Relaxed structures: Pbca PdSe2(001) on F-43m AlSb(110)

3 cells of PdSe2(001) on 4 of AlSb(110), with [010] along [001]; the film is strained by +4.5% and +0.6% in the plane and −4.3% along its normal. The learned potential PET-MAD placed the film on the substrate, for up to three pairs of terminations. DFT then relaxed up to 6 Å on each side of the interface, with the rest of the substrate held and the rest of the film rigid, and the same atoms of each slab alone.

The interface (44 Al, 36 Pd, 44 Sb and 72 Se atoms), relaxed in r2SCAN+rVV10:
196
Lattice="0 6.1652 0 -17.4378 0 0 0 0 57.6" pbc="T T F"
Sb -15.262 1.735 6.871
Sb -10.903 1.735 6.871
Sb -6.543 1.735 6.871
Sb -2.184 1.735 6.871
Al -13.085 0.486 7.681
Al -8.726 0.486 7.681
Al -4.366 0.486 7.681
Al -0.007 0.486 7.681
Al -15.256 3.056 9.199
Al -10.896 3.056 9.199
Al -6.537 3.056 9.199
Al -2.177 3.056 9.199
Sb -17.436 4.606 9.337
Sb -13.076 4.606 9.337
Sb -8.717 4.606 9.337
Sb -4.357 4.606 9.337
Al -13.079 0.02 11.497
Al -8.72 0.02 11.497
Al -4.36 0.02 11.497
Al -0.001 0.02 11.497
Sb -15.256 1.57 11.452
Sb -10.897 1.57 11.452
Sb -6.538 1.57 11.452
Sb -2.178 1.57 11.452
Al -15.258 3.083 13.654
Al -10.899 3.083 13.654
Al -6.539 3.083 13.654
Al -2.18 3.083 13.654
Sb -13.078 4.624 13.654
Sb -8.719 4.624 13.654
Sb -4.359 4.624 13.654
Sb 0 4.624 13.654
Al -13.078 0 15.834
Al -8.719 0 15.834
Al -4.359 0 15.834
Al 0 0 15.834
Sb -15.258 1.541 15.834
Sb -10.899 1.541 15.834
Sb -6.539 1.541 15.834
Sb -2.18 1.541 15.834
Al -15.258 3.083 18.014
Al -10.899 3.083 18.014
Al -6.539 3.083 18.014
Al -2.18 3.083 18.014
Sb -13.078 4.624 18.014
Sb -8.719 4.624 18.014
Sb -4.359 4.624 18.014
Sb 0 4.624 18.014
Al -13.078 0 20.193
Al -8.719 0 20.193
Al -4.359 0 20.193
Al 0 0 20.193
Sb -15.258 1.541 20.193
Sb -10.899 1.541 20.193
Sb -6.539 1.541 20.193
Sb -2.18 1.541 20.193
Al -15.258 3.083 22.373
Al -10.899 3.083 22.373
Al -6.539 3.083 22.373
Al -2.18 3.083 22.373
Sb -13.078 4.624 22.373
Sb -8.719 4.624 22.373
Sb -4.359 4.624 22.373
Sb 0 4.624 22.373
Sb -10.959 1.495 24.507
Sb -6.569 1.486 24.499
Sb -2.172 1.491 24.494
Al -4.381 6.158 24.542
Sb -15.243 1.554 24.57
Al -13.118 6.105 24.62
Al -8.762 6.144 24.55
Al -17.402 6.154 24.595
Al -2.154 3.177 26.536
Sb -8.785 4.464 26.628
Al -11.017 3.044 26.657
Al -6.587 2.991 26.67
Sb -4.425 4.521 26.661
Al -15.218 3.1 26.76
Sb -17.396 4.611 26.807
Sb -13.096 4.706 26.928
Sb -2.234 1.343 28.391
Sb -6.609 1.167 28.637
Al -8.953 6.058 28.697
Al -4.316 6.015 28.827
Sb -15.422 1.598 28.944
Sb -10.839 1.683 28.886
Al -0.076 6.09 29.068
Al -13.079 0.232 29.162
Se -1.783 2.079 30.87
Se -14.91 4.938 30.913
Se -3.341 4.989 30.871
Se -8.98 4.968 30.966
Se -7.418 2.001 31.069
Pd -9.826 2.578 31.29
Se -13.37 1.933 31.385
Pd -1.028 5.816 31.413
Pd -15.706 2.661 31.51
Pd -12.674 5.683 31.631
Pd -4.001 2.727 31.681
Pd -6.803 5.841 31.817
Se -10.386 0.334 32.23
Se -16.326 0.379 32.217
Se -4.539 0.445 32.352
Se -11.832 3.456 32.514
Se -6.082 3.611 32.667
Se -0.236 3.721 32.668
Se -13.178 0.478 34.606
Se -7.373 0.489 34.625
Se -1.547 0.484 34.593
Se -14.761 3.584 34.617
Se -8.96 3.572 34.604
Se -3.138 3.574 34.603
Pd -12.512 2.826 35.282
Pd -6.7 2.826 35.282
Pd -0.887 2.826 35.282
Pd -15.42 5.912 35.278
Pd -9.608 5.912 35.278
Pd -3.795 5.912 35.278
Se -16.065 2.075 35.952
Se -10.252 2.075 35.952
Se -4.44 2.075 35.952
Se -11.867 5.157 35.953
Se -6.054 5.157 35.953
Se -0.241 5.157 35.953
Se -13.163 2.078 38.313
Se -7.351 2.078 38.313
Se -1.538 2.078 38.313
Se -14.772 5.154 38.31
Se -8.96 5.154 38.31
Se -3.147 5.154 38.31
Pd -15.42 2.827 38.989
Pd -9.607 2.827 38.989
Pd -3.795 2.827 38.989
Pd -12.516 5.913 38.983
Pd -6.704 5.913 38.983
Pd -0.891 5.913 38.983
Se -16.068 0.495 39.653
Se -10.255 0.495 39.653
Se -4.442 0.495 39.653
Se -11.868 3.585 39.658
Se -6.056 3.585 39.658
Se -0.243 3.585 39.658
Se -13.161 0.499 42.016
Se -7.348 0.499 42.016
Se -1.536 0.499 42.016
Se -14.77 3.582 42.017
Se -8.958 3.582 42.017
Se -3.145 3.582 42.017
Pd -12.512 2.826 42.69
Pd -6.7 2.826 42.69
Pd -0.887 2.826 42.69
Pd -15.42 5.912 42.685
Pd -9.608 5.912 42.685
Pd -3.795 5.912 42.685
Se -16.065 2.075 43.36
Se -10.252 2.075 43.36
Se -4.44 2.075 43.36
Se -11.867 5.157 43.361
Se -6.054 5.157 43.361
Se -0.241 5.157 43.361
Se -13.163 2.078 45.721
Se -7.351 2.078 45.721
Se -1.538 2.078 45.721
Se -14.772 5.154 45.718
Se -8.96 5.154 45.718
Se -3.147 5.154 45.718
Pd -15.42 2.827 46.397
Pd -9.607 2.827 46.397
Pd -3.795 2.827 46.397
Pd -12.516 5.913 46.391
Pd -6.704 5.913 46.391
Pd -0.891 5.913 46.391
Se -16.073 0.485 47.038
Se -10.26 0.485 47.038
Se -4.447 0.485 47.038
Se -11.863 3.574 47.041
Se -6.051 3.574 47.041
Se -0.238 3.574 47.041
Se -13.158 0.411 49.418
Se -7.346 0.411 49.418
Se -1.533 0.411 49.418
Se -14.763 3.494 49.419
Se -8.95 3.494 49.419
Se -3.138 3.494 49.419
Pd -12.483 2.755 50.016
Pd -6.671 2.755 50.016
Pd -0.858 2.755 50.016
Pd -15.439 5.838 50.013
Pd -9.627 5.838 50.013
Pd -3.814 5.838 50.013
Se -16.067 1.992 50.752
Se -10.255 1.992 50.752
Se -4.442 1.992 50.752
Se -11.855 5.074 50.753
Se -6.042 5.074 50.753
Se -0.23 5.074 50.753

The strained slab of Pbca PdSe2(001) alone (36 Pd and 72 Se atoms), relaxed in r2SCAN+rVV10:
108
Lattice="0 6.1652 0 -17.4378 0 0 0 0 33.6" pbc="T T F"
Se -13.319 1.835 6.89
Se -7.506 1.835 6.89
Se -1.694 1.835 6.89
Se -14.891 4.918 6.89
Se -9.079 4.918 6.89
Se -3.266 4.918 6.89
Pd -15.539 2.606 7.624
Pd -9.727 2.606 7.624
Pd -3.914 2.606 7.624
Pd -12.671 5.688 7.623
Pd -6.859 5.688 7.623
Pd -1.046 5.688 7.623
Se -16.211 0.27 8.218
Se -10.398 0.27 8.218
Se -4.586 0.27 8.218
Se -12 3.352 8.218
Se -6.188 3.352 8.218
Se -0.375 3.352 8.218
Se -13.312 0.331 10.581
Se -7.5 0.331 10.581
Se -1.687 0.331 10.581
Se -14.906 3.414 10.581
Se -9.094 3.414 10.581
Se -3.281 3.414 10.581
Pd -12.656 2.664 11.246
Pd -6.844 2.664 11.246
Pd -1.031 2.664 11.246
Pd -15.564 5.75 11.241
Pd -9.752 5.75 11.241
Pd -3.939 5.75 11.241
Se -16.209 1.912 11.916
Se -10.396 1.912 11.916
Se -4.584 1.912 11.916
Se -12.011 4.994 11.917
Se -6.198 4.994 11.917
Se -0.385 4.994 11.917
Se -13.307 1.915 14.277
Se -7.495 1.915 14.277
Se -1.682 1.915 14.277
Se -14.916 4.991 14.274
Se -9.104 4.991 14.274
Se -3.291 4.991 14.274
Pd -12.66 5.75 14.947
Pd -6.848 5.75 14.947
Pd -1.035 5.75 14.947
Pd -15.564 2.664 14.953
Pd -9.751 2.664 14.953
Pd -3.939 2.664 14.953
Se -16.212 0.332 15.617
Se -10.399 0.332 15.617
Se -4.586 0.332 15.617
Se -12.012 3.423 15.622
Se -6.199 3.423 15.622
Se -0.387 3.423 15.622
Se -13.305 0.336 17.979
Se -7.492 0.336 17.979
Se -1.68 0.336 17.979
Se -14.914 3.419 17.98
Se -9.101 3.419 17.98
Se -3.289 3.419 17.98
Pd -15.564 5.75 18.649
Pd -9.752 5.75 18.649
Pd -3.939 5.75 18.649
Pd -12.656 2.664 18.654
Pd -6.844 2.664 18.654
Pd -1.031 2.664 18.654
Se -16.209 1.912 19.324
Se -10.396 1.912 19.324
Se -4.584 1.912 19.324
Se -12.011 4.994 19.325
Se -6.198 4.994 19.325
Se -0.385 4.994 19.325
Se -13.307 1.915 21.685
Se -7.495 1.915 21.685
Se -1.682 1.915 21.685
Se -14.916 4.991 21.682
Se -9.104 4.991 21.682
Se -3.291 4.991 21.682
Pd -15.564 2.664 22.361
Pd -9.751 2.664 22.361
Pd -3.939 2.664 22.361
Pd -12.66 5.75 22.355
Pd -6.848 5.75 22.355
Pd -1.035 5.75 22.355
Se -16.217 0.323 23.002
Se -10.404 0.323 23.002
Se -4.591 0.323 23.002
Se -12.007 3.412 23.005
Se -6.195 3.412 23.005
Se -0.382 3.412 23.005
Se -13.302 0.249 25.382
Se -7.489 0.249 25.382
Se -1.677 0.249 25.382
Se -14.907 3.332 25.383
Se -9.094 3.332 25.383
Se -3.282 3.332 25.383
Pd -12.627 2.592 25.98
Pd -6.815 2.592 25.98
Pd -1.002 2.592 25.98
Pd -15.583 5.676 25.977
Pd -9.771 5.676 25.977
Pd -3.958 5.676 25.977
Se -16.211 1.83 26.716
Se -10.398 1.83 26.716
Se -4.586 1.83 26.716
Se -11.999 4.911 26.717
Se -6.186 4.911 26.717
Se -0.373 4.911 26.717
